Relaxed surfaces of MnIrAl (P4/mmm)

Miller indices refer to the conventional cell with roughly a = 4.0 Å, c = 10.1 Å. A slab's termination, or an adsorbate's site, needn't be the most stable one. Unless it was free, the lattice is the bulk crystal's, which may come from another functional.

A (113) slab (40 Al, 40 Ir and 40 Mn atoms), relaxed in r2SCAN with the first 24 atoms held:
120
Lattice="11.5895 0 0 2.8204 13.2013 0 0 0 23.3377" pbc="T T F"
Ir 2.873 6.079 11.521
Ir 8.668 6.079 11.521
Al 1.477 3.954 11.639
Al 4.349 3.968 11.618
Al 7.271 3.954 11.639
Al 10.144 3.968 11.618
Ir 2.927 1.829 11.69
Ir 5.818 1.833 11.685
Ir 8.721 1.829 11.69
Ir 11.613 1.833 11.685
Mn 5.842 6.181 11.704
Mn 11.637 6.181 11.704
Mn 4.321 8.441 11.677
Mn 10.115 8.441 11.677
Mn 7.185 8.462 11.653
Mn 12.979 8.462 11.653
Mn 2.919 10.622 11.74
Mn 8.714 10.622 11.74
Al 4.298 12.909 11.741
Al 10.092 12.909 11.741
Ir 5.745 10.817 11.816
Ir 11.54 10.817 11.816
Al 7.22 12.891 11.757
Al 13.015 12.891 11.757
Al 4.288 7.796 7.096
Al 7.248 7.764 7.1
Al 10.083 7.796 7.096
Al 13.043 7.764 7.1
Mn 5.803 1.302 7.33
Mn 11.598 1.302 7.33
Al 4.294 3.642 7.314
Al 10.089 3.642 7.314
Al 1.482 3.658 7.302
Al 7.276 3.658 7.302
Mn 4.2 12.239 7.3
Mn 9.995 12.239 7.3
Mn 7.104 12.299 7.302
Mn 12.898 12.299 7.302
Ir 5.773 5.722 7.366
Ir 11.568 5.722 7.366
Ir 2.893 5.766 7.421
Ir 8.688 5.766 7.421
Ir 2.801 9.917 7.44
Ir 8.595 9.917 7.44
Mn 5.821 9.984 7.356
Mn 11.616 9.984 7.356
Ir 2.877 1.442 7.575
Ir 8.672 1.442 7.575
Al 1.408 5.894 9.406
Al 4.372 5.884 9.431
Al 7.203 5.894 9.406
Al 10.167 5.884 9.431
Ir 5.756 8.049 9.373
Ir 11.55 8.049 9.373
Ir 5.798 3.731 9.507
Ir 11.592 3.731 9.507
Ir 2.894 3.763 9.533
Ir 8.689 3.763 9.533
Mn 2.918 8.1 9.465
Mn 8.713 8.1 9.465
Mn 4.275 10.389 9.523
Mn 10.07 10.389 9.523
Mn 5.78 12.561 9.532
Mn 11.575 12.561 9.532
Al 1.471 1.637 9.576
Al 7.266 1.637 9.576
Al 4.345 1.65 9.564
Al 10.14 1.65 9.564
Mn 7.164 10.364 9.562
Mn 12.959 10.364 9.562
Ir 2.828 12.733 9.658
Ir 8.622 12.733 9.658
Ir 5.795 4.169 13.694
Ir 11.59 4.169 13.694
Al 1.492 2.026 13.813
Al 4.395 2.007 13.836
Al 7.287 2.026 13.813
Al 10.19 2.007 13.836
Mn 1.478 6.516 13.806
Mn 4.278 6.533 13.782
Mn 7.273 6.516 13.806
Mn 10.073 6.533 13.782
Ir 5.763 13.101 13.846
Ir 11.558 13.101 13.846
Mn 2.963 4.252 13.895
Mn 8.758 4.252 13.895
Mn 5.836 8.71 13.926
Mn 11.631 8.71 13.926
Ir 2.861 8.83 13.932
Ir 8.655 8.83 13.932
Al 7.236 10.979 13.946
Al 13.031 10.979 13.946
Ir 2.876 13.123 13.879
Ir 8.671 13.123 13.879
Al 4.325 10.954 13.962
Al 10.12 10.954 13.962
Ir 2.946 2.217 15.826
Ir 8.741 2.217 15.826
Ir 5.8 6.875 15.865
Ir 11.595 6.875 15.865
Mn 1.441 4.557 16.033
Mn 7.236 4.557 16.033
Ir 5.792 11.038 15.954
Ir 11.586 11.038 15.954
Ir 2.885 11.082 15.989
Ir 8.68 11.082 15.989
Mn 5.931 2.237 16.124
Mn 11.726 2.237 16.124
Mn 4.394 4.505 16.056
Mn 10.189 4.505 16.056
Mn 2.967 6.76 16.072
Mn 8.762 6.76 16.072
Al 4.386 13.141 16.079
Al 10.18 13.141 16.079
Al 7.182 13.164 16.061
Al 12.976 13.164 16.061
Al 7.219 8.997 16.238
Al 13.014 8.997 16.238
Al 4.379 9.017 16.254
Al 10.174 9.017 16.254

A (001) slab (16 Al, 16 Ir and 16 Mn atoms), relaxed in r2SCAN with the first 24 atoms held:
48
Lattice="4.0793 0 0 0 8.2312 0 0 0 32.5092" pbc="T T F"
Ir 0 0.005 12.128
Ir 2.04 2.055 12.128
Ir 0 4.121 12.128
Ir 2.04 6.171 12.128
Al 0 2.079 13.694
Al 2.04 4.102 13.691
Al 0 6.195 13.694
Al 2.04 8.217 13.691
Ir 2.04 2.024 15.216
Ir 2.04 6.14 15.216
Mn 0 0.067 15.413
Mn 0 4.182 15.413
Mn 0 2.04 17.096
Mn 2.04 4.051 17.096
Mn 0 6.155 17.096
Mn 2.04 8.167 17.096
Mn 0 0.067 18.779
Mn 0 4.182 18.779
Ir 2.04 2.024 18.976
Ir 2.04 6.14 18.976
Al 0 2.079 20.498
Al 2.04 4.102 20.501
Al 0 6.195 20.498
Al 2.04 8.217 20.501
Mn 0 2.063 7.278
Mn 2.04 4.06 7.297
Mn 0 6.178 7.278
Mn 2.04 8.176 7.297
Mn 0 0.071 8.871
Mn 0 4.187 8.871
Ir 2.04 2.029 9.013
Ir 2.04 6.144 9.013
Al 0 2.08 10.57
Al 2.04 4.104 10.57
Al 0 6.196 10.57
Al 2.04 8.219 10.57
Ir 0 0.005 22.042
Ir 2.04 2.057 22.035
Ir 0 4.12 22.042
Ir 2.04 6.173 22.035
Al 0 2.062 23.643
Al 2.04 4.115 23.641
Al 0 6.178 23.643
Al 2.04 8.23 23.641
Ir 2.04 2.055 25.057
Ir 2.04 6.171 25.057
Mn 0 0.006 25.563
Mn 0 4.122 25.563

A (112) slab (40 Al, 40 Ir and 40 Mn atoms), relaxed in r2SCAN with the first 44 atoms held:
120
Lattice="11.5025 0 0 0.0517 11.5894 0 0 0 26.5483" pbc="T T F"
Ir 1.386 2.842 10.952
Ir 1.396 5.734 10.957
Ir 1.412 8.637 10.952
Ir 1.422 11.528 10.957
Al 10.806 1.398 11.409
Al 10.804 4.27 11.429
Al 10.832 7.192 11.409
Al 10.83 10.065 11.429
Mn 8.567 2.786 11.842
Mn 8.592 8.581 11.842
Ir 8.786 5.754 11.88
Ir 8.811 11.549 11.88
Mn 6.407 1.394 12.194
Mn 6.436 4.325 12.166
Mn 6.432 7.189 12.194
Mn 6.462 10.119 12.166
Ir 4.065 2.852 12.488
Ir 4.091 8.647 12.488
Mn 4.212 5.677 12.649
Mn 4.238 11.472 12.649
Al 2.004 1.386 12.984
Al 2.007 4.258 13.007
Al 2.03 7.18 12.984
Al 2.033 10.053 13.007
Ir 11.426 2.817 13.459
Ir 11.442 5.72 13.455
Ir 11.452 8.612 13.459
Ir 11.468 11.515 13.455
Al 9.331 1.353 13.932
Al 9.36 4.276 13.912
Al 9.357 7.148 13.932
Al 9.385 10.071 13.912
Mn 7.12 5.664 14.345
Mn 7.146 11.459 14.345
Ir 7.313 2.838 14.383
Ir 7.339 8.632 14.383
Mn 4.964 1.408 14.668
Mn 4.96 4.273 14.697
Mn 4.989 7.203 14.668
Mn 4.986 10.067 14.697
Ir 2.618 5.73 14.991
Ir 2.644 11.525 14.991
Mn 2.739 2.761 15.152
Mn 2.765 8.556 15.152
Mn 9.221 1.581 7.335
Mn 9.328 4.375 7.342
Mn 9.247 7.375 7.335
Mn 9.354 10.169 7.342
Mn 7.111 5.696 7.672
Mn 7.137 11.49 7.672
Al 4.901 1.431 7.805
Ir 7.011 2.932 7.759
Al 4.871 4.283 7.822
Al 4.927 7.225 7.805
Ir 7.037 8.727 7.759
Al 4.897 10.077 7.822
Ir 2.986 2.837 8.521
Ir 2.948 5.757 8.476
Ir 3.012 8.632 8.521
Ir 2.974 11.552 8.476
Al 0.883 1.424 8.781
Al 0.914 4.28 8.771
Al 0.909 7.219 8.781
Al 0.94 10.074 8.771
Ir 10.339 2.865 9.344
Ir 10.365 8.66 9.344
Mn 10.12 5.731 9.364
Mn 10.146 11.526 9.364
Mn 7.934 1.443 9.729
Mn 7.96 7.238 9.729
Mn 7.912 4.342 9.772
Mn 7.938 10.137 9.772
Ir 5.605 5.762 10.013
Ir 5.631 11.556 10.013
Mn 5.657 2.801 10.09
Mn 5.683 8.596 10.09
Al 3.464 1.36 10.481
Al 3.481 4.318 10.453
Al 3.49 7.154 10.481
Al 3.507 10.113 10.453
Al 0.527 1.341 15.543
Al 0.558 4.258 15.522
Al 0.553 7.135 15.543
Al 0.584 10.053 15.522
Ir 9.977 2.809 15.946
Ir 10.003 8.604 15.946
Ir 10 5.696 15.966
Ir 10.026 11.49 15.966
Al 7.894 1.347 16.451
Al 7.882 4.251 16.466
Al 7.92 7.141 16.451
Al 7.908 10.046 16.466
Mn 5.656 2.749 16.849
Ir 5.798 5.729 16.832
Mn 5.682 8.544 16.849
Ir 5.824 11.524 16.832
Mn 3.404 1.332 17.146
Mn 3.444 4.302 17.098
Mn 3.43 7.127 17.146
Mn 3.47 10.096 17.098
Ir 1.117 2.793 17.467
Ir 1.143 8.588 17.467
Mn 1.278 5.617 17.789
Mn 1.304 11.412 17.789
Al 10.464 1.379 18.105
Al 10.47 4.195 18.12
Al 10.49 7.174 18.105
Al 10.496 9.99 18.12
Ir 8.385 2.79 18.406
Ir 8.429 5.688 18.43
Ir 8.411 8.584 18.406
Ir 8.455 11.483 18.43
Al 6.434 1.361 19.046
Ir 4.37 2.792 19.012
Al 6.46 7.156 19.046
Ir 4.396 8.587 19.012
Al 6.459 4.209 19.053
Al 6.485 10.003 19.053
Mn 4.147 5.596 19.254
Mn 4.172 11.391 19.254
